Relaxed crystal structures

TlB3O5 (C2/c), relaxed in r2SCAN+rVV10:
{"group": "C2/c", "cell": {"a": 9.862, "b": 8.819, "c": 9.073, "beta": 104.23}, "sites": [["Tl", "8f", 0.0786, 0.1498, 0.4385], ["B", "8f", 0.0744, 0.4614, 0.9347], ["B", "8f", 0.1772, 0.2502, 0.8185], ["B", "8f", 0.203, 0.4907, 0.2377], ["O", "8f", 0.0793, 0.4853, 0.1005], ["O", "8f", 0.0885, 0.3034, 0.9024], ["O", "8f", 0.1603, 0.4409, 0.3721], ["O", "8f", 0.1862, 0.0977, 0.7989], ["O", "8f", 0.2509, 0.3506, 0.7536]]}

KB3O5 (C2/c), relaxed in r2SCAN+rVV10:
{"group": "C2/c", "cell": {"a": 9.522, "b": 8.739, "c": 9.041, "beta": 105.18}, "sites": [["K", "8f", 0.0752, 0.162, 0.4385], ["B", "8f", 0.0773, 0.458, 0.9372], ["B", "8f", 0.172, 0.2411, 0.8164], ["B", "8f", 0.2106, 0.4989, 0.2426], ["O", "8f", 0.0814, 0.4831, 0.1035], ["O", "8f", 0.0856, 0.2971, 0.9048], ["O", "8f", 0.1703, 0.4482, 0.3781], ["O", "8f", 0.1712, 0.0868, 0.7909], ["O", "8f", 0.2536, 0.3387, 0.7545]]}

LiB3O5 (Pna21), relaxed in r2SCAN+rVV10:
{"group": "Pna2_1", "cell": {"a": 8.329, "b": 7.329, "c": 5.167}, "sites": [["Li", "4a", 0.084, 0.932, 0.97], ["B", "4a", 0.0093, 0.3352, 0.8279], ["B", "4a", 0.1966, 0.5569, 0.0258], ["B", "4a", 0.1565, 0.2505, 0.2077], ["O", "4a", 0.0866, 0.4967, 0.8229], ["O", "4a", 0.1181, 0.7056, 0.1727], ["O", "4a", 0.0587, 0.2006, 1.0016], ["O", "4a", 0.241, 0.4086, 0.2083], ["O", "4a", 0.3429, 0.6253, 0.9039]]}

NaB3O5 (C2/c), relaxed in r2SCAN+rVV10:
{"group": "C2/c", "cell": {"a": 9.406, "b": 8.513, "c": 8.785, "beta": 102.47}, "sites": [["Na", "8f", 0.1063, 0.174, 0.4513], ["B", "8f", 0.0782, 0.4481, 0.942], ["B", "8f", 0.1611, 0.2189, 0.817], ["B", "8f", 0.2095, 0.516, 0.2377], ["O", "8f", 0.0762, 0.4803, 0.1081], ["O", "8f", 0.0777, 0.2808, 0.9136], ["O", "8f", 0.1823, 0.4643, 0.3848], ["O", "8f", 0.1671, 0.0596, 0.8045], ["O", "8f", 0.2345, 0.3144, 0.7348]]}

RbB3O5 (C2/c), relaxed in r2SCAN+rVV10:
{"group": "C2/c", "cell": {"a": 9.746, "b": 8.836, "c": 9.16, "beta": 104.73}, "sites": [["Rb", "8f", 0.0743, 0.1549, 0.4428], ["B", "8f", 0.0747, 0.4612, 0.9335], ["B", "8f", 0.178, 0.2493, 0.8191], ["B", "8f", 0.2054, 0.493, 0.2387], ["O", "8f", 0.0824, 0.489, 0.0989], ["O", "8f", 0.0897, 0.3026, 0.9035], ["O", "8f", 0.1584, 0.4426, 0.3681], ["O", "8f", 0.1811, 0.0967, 0.7945], ["O", "8f", 0.2558, 0.3487, 0.7583]]}

NaB3O5 (P21), relaxed in r2SCAN+rVV10:
{"group": "P2_1", "cell": {"a": 4.828, "b": 4.3, "c": 8.23, "beta": 104.76}, "sites": [["Na", "2a", 0.6677, 0.4, 0.4194], ["B", "2a", 0.8408, -0.0349, 0.9619], ["B", "2a", 0.2234, -0.0102, 0.2245], ["B", "2a", 0.7283, 0.9181, 0.2347], ["O", "2a", 0.1163, 0.8183, 0.0633], ["O", "2a", 0.2423, 0.3179, 0.1965], ["O", "2a", 0.6491, 0.9463, 0.0685], ["O", "2a", 1.0108, 0.9278, 0.3282], ["O", "2a", 0.5146, 0.8886, 0.3226]]}

KB3O5 (C2/c), relaxed in r2SCAN+rVV10:
{"group": "C2/c", "cell": {"a": 6.317, "b": 8.724, "c": 14.757, "beta": 95.52}, "sites": [["K", "8f", 0.257, 0.5902, 0.0671], ["B", "8f", 0.2658, 0.2155, 0.0641], ["B", "8f", 0.2754, 1.0012, 0.178], ["B", "8f", 0.2431, 0.2587, 0.2299], ["O", "8f", 0.4211, 0.266, 0.0029], ["O", "8f", 0.2971, 0.053, 0.0935], ["O", "8f", 0.2602, 0.3135, 0.1462], ["O", "8f", 0.2795, 0.846, 0.1939], ["O", "8f", 0.2474, 0.102, 0.2483]]}

KB3O5 (C2/c), relaxed in r2SCAN:
{"group": "C2/c", "cell": {"a": 6.451, "b": 8.777, "c": 14.827, "beta": 93.61}, "sites": [["K", "8f", 0.2517, 0.592, 0.066], ["B", "8f", 0.2623, 0.2165, 0.0638], ["B", "8f", 0.2709, 0.0055, 0.1787], ["B", "8f", 0.2438, 0.2628, 0.2292], ["O", "8f", 0.4176, 0.2639, 0.0014], ["O", "8f", 0.2892, 0.0552, 0.0937], ["O", "8f", 0.2561, 0.3153, 0.145], ["O", "8f", 0.2739, 0.8514, 0.195], ["O", "8f", 0.2484, 0.1073, 0.2487]]}

KB3O5 (P21/c), relaxed in r2SCAN+rVV10:
{"group": "P2_1/c", "cell": {"a": 7.199, "b": 8.619, "c": 6.411, "beta": 102.02}, "sites": [["K", "4e", 0.1403, 0.339, -0.0077], ["B", "4e", 0.1312, 0.9596, 0.0431], ["B", "4e", 0.3578, 0.7406, 0.1368], ["B", "4e", 0.4643, 0.9953, 0.2451], ["O", "4e", 0.9714, -0.0306, 0.1551], ["O", "4e", 0.1952, 0.7981, 0.0204], ["O", "4e", 0.2959, 0.0554, 0.1505], ["O", "4e", 0.3855, 0.5821, 0.1462], ["O", "4e", 0.5001, 0.8371, 0.2437]]}

NaB3O5 (P21/c), relaxed in r2SCAN+rVV10:
{"group": "P2_1/c", "cell": {"a": 7.081, "b": 8.497, "c": 5.945, "beta": 101.89}, "sites": [["Na", "4e", 0.1319, 0.3517, 1.0122], ["B", "4e", 0.13, 0.9544, 0.0428], ["B", "4e", 0.3455, 0.7255, 0.1429], ["B", "4e", 0.4694, 0.9816, 0.2435], ["O", "4e", 0.9766, 0.9788, 0.1743], ["O", "4e", 0.1786, 0.7864, 0.0253], ["O", "4e", 0.3022, 0.0486, 0.1417], ["O", "4e", 0.3696, 0.5644, 0.1496], ["O", "4e", 0.4957, 0.8202, 0.2509]]}
